Relaxed crystal structures

Sc3AlSi2 (Immm), relaxed in r2SCAN:
{"group": "Immm", "cell": {"a": 3.869, "b": 4.071, "c": 14.284}, "sites": [["Sc", "2a", 0, 0, 0], ["Sc", "4j", 0.5, 0, 0.1744], ["Al", "2c", 0.5, 0.5, 0], ["Si", "4j", 0.5, 0, 0.3675]]}

Sc3AlSi2 (Cmcm), relaxed in r2SCAN:
{"group": "Cmcm", "cell": {"a": 4.017, "b": 10.07, "c": 11.292}, "sites": [["Sc", "4c", 0, 0.1294, 0.25], ["Sc", "8f", 0, 0.1437, 0.5742], ["Al", "4c", 0, 0.411, 0.25], ["Si", "8f", 0, 0.425, 0.5837]]}

ScMg2Al (P4mm), relaxed in r2SCAN:
{"group": "P4mm", "cell": {"a": 3.144, "c": 8.447}, "sites": [["Sc", "1a", 0, 0, 0], ["Al", "1b", 0.5, 0.5, 0.2257], ["Mg", "1a", 0, 0, 0.4524], ["Mg", "1b", 0.5, 0.5, 0.7185]]}
